Relaxed crystal structures

LiIrAs (P4/nmm), relaxed in r2SCAN:
{"group": "P4/nmm", "origin": 2, "cell": {"a": 4, "c": 6.087}, "sites": [["Ir", "2a", 0.75, 0.25, 0], ["As", "2c", 0.25, 0.25, 0.2425], ["Li", "2c", 0.25, 0.25, 0.6809]]}

LiIrAs (Pnma), no spin, relaxed in r2SCAN:
{"group": "Pnma", "cell": {"a": 6.714, "b": 4.015, "c": 6.914}, "sites": [["Li", "4c", 0.0146, 0.25, 0.6652], ["Ir", "4c", 0.1411, 0.25, 0.0469], ["As", "4c", 0.2807, 0.25, 0.3686]]}

LiOsAs (P4/nmm), relaxed in r2SCAN:
{"group": "P4/nmm", "origin": 2, "cell": {"a": 4.049, "c": 6.048}, "sites": [["Os", "2a", 0.75, 0.25, 0], ["As", "2c", 0.25, 0.25, 0.2307], ["Li", "2c", 0.25, 0.25, 0.6716]]}

NaPtAs (Cmcm), relaxed in r2SCAN:
{"group": "Cmcm", "cell": {"a": 3.607, "b": 11.573, "c": 5.592}, "sites": [["Pt", "4a", 0, 0, 0], ["As", "4c", 0, 0.5988, 0.25], ["Na", "4c", 0, 0.3141, 0.25]]}

LiPtAs (P4/nmm), relaxed in r2SCAN:
{"group": "P4/nmm", "origin": 2, "cell": {"a": 4.003, "c": 6.169}, "sites": [["Pt", "2a", 0.75, 0.25, 0], ["As", "2c", 0.25, 0.25, 0.2644], ["Li", "2c", 0.25, 0.25, 0.6867]]}
